Relaxed surfaces of Al13NaMgTe20 (P1)

Miller indices refer to the conventional cell with roughly a = 10.3 Å, b = 10.3 Å, c = 10.5 Å, alpha = 89.5°, beta = 89.4°, gamma = 89.7°. A slab's termination, or an adsorbate's site, needn't be the most stable one. Unless it was free, the lattice is the bulk crystal's, which may come from another functional.

A (10-1) slab (26 Al, 2 Mg, 2 Na and 40 Te atoms), relaxed in r2SCAN+rVV10 with the first 27 atoms held:
70
Lattice="10.3294 0 0 0.1993 14.7286 0 0 0 29.2466" pbc="T T F"
Te 6.032 1.788 12.181
Te 4.683 12.968 12.193
Al 0.935 5.35 12.571
Al 9.647 9.336 12.567
Te 7.044 9.823 12.838
Al 0.737 1 12.926
Te 3.519 4.763 12.878
Al 9.727 13.633 12.914
Te 9.767 3.297 13.411
Te 0.721 11.387 13.45
Te 0.111 7.34 14.037
Na 2.837 8.993 14.536
Te 2.715 0.828 14.71
Te 7.744 13.731 14.729
Al 3.619 3.314 15.141
Al 6.913 11.221 15.104
Te 5.299 7.174 15.477
Te 6.063 2.983 15.919
Te 4.449 11.48 15.914
Te 1.809 4.742 16.408
Te 8.688 9.836 16.524
Al 1.648 0.503 17.133
Al 8.885 13.962 17.112
Te 9.6 1.74 17.215
Te 0.914 12.719 17.217
Al 3.566 6.504 17.278
Al 7.002 7.903 17.266
Te 7.837 6.401 7.323
Te 2.747 8.241 7.308
Te 5.421 14.727 8.168
Te 4.224 4.146 8.637
Te 6.379 10.476 8.639
Al 3.896 9.946 8.846
Al 6.668 4.763 8.896
Te 2.188 12.064 8.878
Te 8.485 2.649 9.092
Al 8.861 6.789 9.62
Al 1.785 7.848 9.628
Al 6.918 0.681 9.919
Te 9.815 9.235 9.947
Al 3.73 13.916 9.897
Te 0.806 5.401 9.951
Te 8.654 13.289 10.517
Te 1.963 1.301 10.563
Al 3.99 2.993 10.902
Al 6.567 11.658 10.889
Te 3.606 8.641 11.32
Te 7.064 5.926 11.383
Al 7.962 3.477 11.514
Mg 2.602 11.228 11.454
Te 8.328 5.626 17.61
Te 2.242 8.793 17.765
Al 6.277 3.885 18.333
Al 4.227 10.594 18.342
Te 3.571 1.106 18.672
Al 7.908 10.872 18.842
Mg 2.568 3.61 18.876
Te 7.157 13.302 18.914
Te 4.531 5.51 19.509
Te 6.091 9.057 19.498
Al 9.964 5.946 19.558
Al 0.483 8.382 19.593
Al 1.054 12.61 19.846
Al 9.37 1.825 19.867
Te 6.927 2.432 20.385
Te 3.438 11.805 20.511
Te 9.83 10.522 20.694
Te 0.517 3.904 20.82
Te 0.209 14.58 21.331
Na 3.139 0.091 21.406

A (10-1) slab (26 Al, 2 Mg, 2 Na and 40 Te atoms), relaxed in r2SCAN+rVV10 with the first 25 atoms held:
70
Lattice="10.3294 0 0 0.1993 14.7286 0 0 0 28.9206" pbc="T T F"
Te 3.475 1.039 11.67
Mg 2.591 3.602 11.701
Al 7.946 10.878 11.745
Te 7.144 13.305 11.746
Te 4.545 5.51 12.367
Te 6.093 9.058 12.355
Al 9.509 1.877 12.74
Al 0.996 12.621 12.745
Te 6.906 2.365 13.011
Al 9.589 6.174 13.088
Al 0.798 8.271 13.099
Te 3.58 12.034 13.051
Te 0.582 3.929 13.624
Te 9.828 10.568 13.585
Te 10.502 14.61 14.21
Na 2.699 1.535 14.71
Te 7.605 6.273 14.903
Te 2.776 8.099 14.884
Al 6.774 3.762 15.277
Al 3.68 10.585 15.314
Te 5.36 14.445 15.651
Te 4.311 4.022 16.088
Te 6.124 10.253 16.092
Te 1.87 12.012 16.582
Te 8.55 2.378 16.698
Te 2.69 0.683 7.584
Te 7.826 13.775 7.595
Na 3.206 9.194 7.67
Te 5.331 7.132 8.322
Te 6.276 2.99 8.862
Te 4.249 11.667 8.989
Al 3.841 2.352 9.146
Te 2.1 4.466 9.097
Al 6.739 12.153 9.211
Te 8.467 10.011 9.288
Al 1.657 0.356 9.896
Al 8.906 14.131 9.886
Te 9.729 1.805 10.118
Al 3.594 6.35 10.092
Al 6.987 7.977 10.116
Te 0.798 12.668 10.125
Te 8.522 5.861 10.652
Te 2.06 8.525 10.677
Al 6.471 4.195 11.114
Al 4.026 10.264 11.165
Al 8.753 6.525 17.314
Al 1.698 7.801 17.325
Te 0.774 5.283 17.359
Te 9.653 9.024 17.398
Al 6.829 0.483 17.457
Al 3.668 13.715 17.468
Te 8.384 12.947 17.798
Te 2.116 1.277 17.929
Al 4.032 3.132 18.548
Al 6.383 11.163 18.526
Al 7.791 3.462 19.039
Te 6.934 5.856 18.993
Te 3.508 8.284 18.977
Mg 2.626 10.818 19.102
Te 5.958 1.632 19.67
Te 4.603 12.75 19.684
Al 0.325 0.983 19.775
Al 10.001 13.272 19.778
Al 1.048 5.337 20.007
Al 9.422 9.098 20.07
Te 6.964 9.671 20.524
Te 3.402 4.486 20.616
Te 9.766 3.178 20.813
Te 0.555 11.216 20.992
Te 10.325 7.14 21.5

A (1-10) slab (26 Al, 2 Mg, 2 Na and 40 Te atoms), relaxed in r2SCAN+rVV10 with the first 23 atoms held:
70
Lattice="10.4373 0 0 -0.227 14.6307 0 0 0 28.8477" pbc="T T F"
Na 5.114 7.429 12.014
Te 1.745 2.564 12.231
Te 8.448 12.119 12.216
Te 5.949 4.374 12.82
Te 4.246 10.422 12.851
Te 5.22 0.066 13.324
Al 3.509 3.977 13.624
Al 6.69 10.765 13.677
Te 2.533 6.433 14.045
Te 7.556 8.322 14.165
Te 10.423 0.057 14.683
Te 0.463 10.65 15.326
Te 9.684 4.096 15.35
Te 3.351 2.548 15.847
Al 0.592 6.327 15.936
Te 6.814 12.238 15.892
Al 9.518 8.444 15.958
Al 0.734 2.027 16.181
Al 9.439 12.733 16.191
Te 5.876 5.617 16.586
Te 4.267 9.185 16.587
Te 6.986 1.371 16.968
Te 3.052 13.419 17.109
Te -0.114 7.364 7.447
Te 0.524 3.332 8.106
Te 9.662 11.387 8.134
Te 3.238 9.986 8.296
Te 6.96 4.778 8.358
Al 9.373 5.488 8.938
Al 0.845 9.261 8.919
Al 9.997 1.261 9.322
Te 4.398 1.877 9.29
Te 5.783 12.895 9.289
Al 0.205 13.46 9.318
Te 6.874 8.665 9.692
Te 3.191 6.102 9.839
Al 2.492 3.637 9.901
Al 7.635 11.058 9.875
Al 6.323 3.391 10.412
Al 3.899 11.308 10.392
Te 8.252 1.621 11.182
Te 1.957 13.092 11.162
Al 3.536 0.721 11.52
Al 6.669 13.982 11.53
Te 9.601 5.39 11.557
Al 1.413 6.722 11.618
Mg 8.695 8.045 11.607
Te 0.756 9.265 11.553
Al 7.781 3.824 17.107
Al 2.296 10.882 17.138
Al 3.88 4.297 17.768
Al 6.289 10.467 17.79
Te 1.864 5.963 18.251
Te 8.307 8.818 18.311
Te 0.723 2.016 18.779
Al 6.785 6.686 18.837
Al 3.407 8.063 18.836
Te 9.566 12.647 18.787
Mg 8.754 0.561 18.995
Al 1.274 14.165 18.973
Te 8.487 4.776 19.505
Te 1.71 9.96 19.56
Na 5.17 0.129 19.735
Al 3.406 12.039 19.7
Al 6.748 2.759 19.786
Te 4.259 3.212 20.05
Te 5.895 11.649 20.039
Te 5.101 7.398 20.614
Te 2.369 13.764 21.275
Te 7.635 1.06 21.412

A (01-1) slab (26 Al, 2 Mg, 2 Na and 40 Te atoms), relaxed in r2SCAN+rVV10 with the first 27 atoms held:
70
Lattice="10.3031 0 0 -0.1524 14.7806 0 0 0 29.3517" pbc="T T F"
Al 3.343 0.689 12.146
Te 9.386 5.537 12.103
Te 0.614 9.244 12.133
Mg 6.583 14.11 12.088
Al 1.477 6.721 12.219
Al 8.537 8.065 12.257
Te 1.623 2.642 12.796
Te 8.412 12.111 12.836
Te 5.872 4.291 13.365
Te 4.105 10.501 13.407
Te 4.758 14.743 13.991
Al 3.435 3.963 14.222
Al 6.548 10.84 14.174
Te 2.572 6.465 14.619
Te 7.425 8.345 14.649
Na 7.409 1.789 14.703
Te 10.15 0.101 15.27
Te 0.462 10.835 15.871
Te 9.526 4.162 15.993
Al 9.422 8.57 16.42
Te 6.663 12.326 16.411
Te 3.253 2.578 16.495
Al 0.615 6.444 16.454
Al 9.254 12.86 16.738
Al 0.673 2.054 16.774
Te 5.729 5.569 17.053
Te 4.167 9.264 17.176
Na 6.912 7.624 7.899
Te 10.055 7.401 7.989
Te 0.546 3.352 8.593
Te 9.498 11.43 8.685
Te 6.864 4.651 8.801
Te 3.153 9.991 8.907
Al 9.262 5.399 9.465
Al 0.756 9.312 9.492
Al 9.836 1.226 9.692
Te 5.679 12.879 9.726
Al 0.204 13.561 9.792
Te 4.254 1.796 9.864
Te 3.183 6.083 10.395
Al 2.448 3.641 10.48
Al 7.533 11.219 10.53
Te 6.671 8.788 10.629
Al 6.135 3.363 10.954
Al 3.855 11.402 10.986
Te 8.155 1.682 11.544
Te 1.866 13.194 11.696
Al 2.245 10.975 17.792
Te 6.815 1.499 17.947
Al 7.666 4.001 17.887
Te 3.141 13.429 17.925
Al 3.782 4.412 18.425
Al 6.217 10.53 18.386
Te 8.271 8.932 18.749
Te 1.749 6.089 18.808
Te 0.591 1.96 19.393
Te 9.361 12.931 19.355
Mg 6.604 6.777 19.516
Al 3.29 8.211 19.512
Al 8.6 0.606 19.703
Al 1.356 14.28 19.696
Te 1.665 10.191 20.205
Te 8.283 4.674 20.294
Al 3.51 12.256 20.424
Al 6.469 2.684 20.512
Te 3.996 3.234 20.679
Te 5.958 11.656 20.661
Te 4.8 7.496 21.352
Te 7.526 0.884 21.987
Te 2.361 13.911 21.999
